Relaxed surfaces of Th3Ni3Sb4 (I-43d)

Miller indices refer to the conventional cell with roughly a = 9.6 Å. A slab's termination, or an adsorbate's site, needn't be the most stable one. Unless it was free, the lattice is the bulk crystal's, which may come from another functional.

A (110) slab with CH added as an adsorbate (CHNi12Sb16Th12), relaxed in RPBE with the first 31 atoms held:
42
Lattice="8.4052 0 0 -2.8017 7.9245 0 0 0 29.3456" pbc="T T F"
Sb 5.727 0.049 6.63
Sb 2.338 3.305 7.487
Ni 4.882 2.323 7.632
Th 4.77 5.427 7.611
Th -0.627 1.978 8.337
Ni 2.15 5.925 8.344
Sb -0.472 5.348 8.694
Th 3.507 0.518 9.15
Ni -2.15 7.357 9.268
Sb 5.163 3.28 10.022
Sb 3.702 7.28 10.029
Ni -0.694 3.472 10.809
Th 2.078 4.471 10.794
Sb 0.957 1.369 11.117
Ni 3.513 1.988 11.717
Th 6.298 5.948 11.704
Sb 0.944 7.284 12.305
Th 6.3 1.497 12.571
Ni 3.494 6.448 12.579
Sb -0.048 3.977 13.428
Sb 4.155 3.977 13.417
Th 2.097 1.497 14.275
Ni -0.709 6.448 14.267
Sb 5.147 7.284 14.54
Ni -0.69 1.988 15.128
Th 2.096 5.948 15.142
Sb 5.16 1.369 15.729
Ni 3.509 3.472 16.037
Th 6.28 4.471 16.051
Sb 0.961 3.28 16.823
Sb -0.5 7.28 16.817
Th 7.721 0.533 17.7
Ni 2.014 7.466 17.76
Sb 3.756 5.399 18.077
Th 3.601 2.063 18.551
Ni -2.023 5.951 18.56
Ni 0.68 2.242 19.226
Sb 6.601 3.347 19.346
Th 0.67 5.437 19.253
C 1.055 7.827 19.681
Sb 1.591 0.036 20.305
H 4.446 0.036 20.615
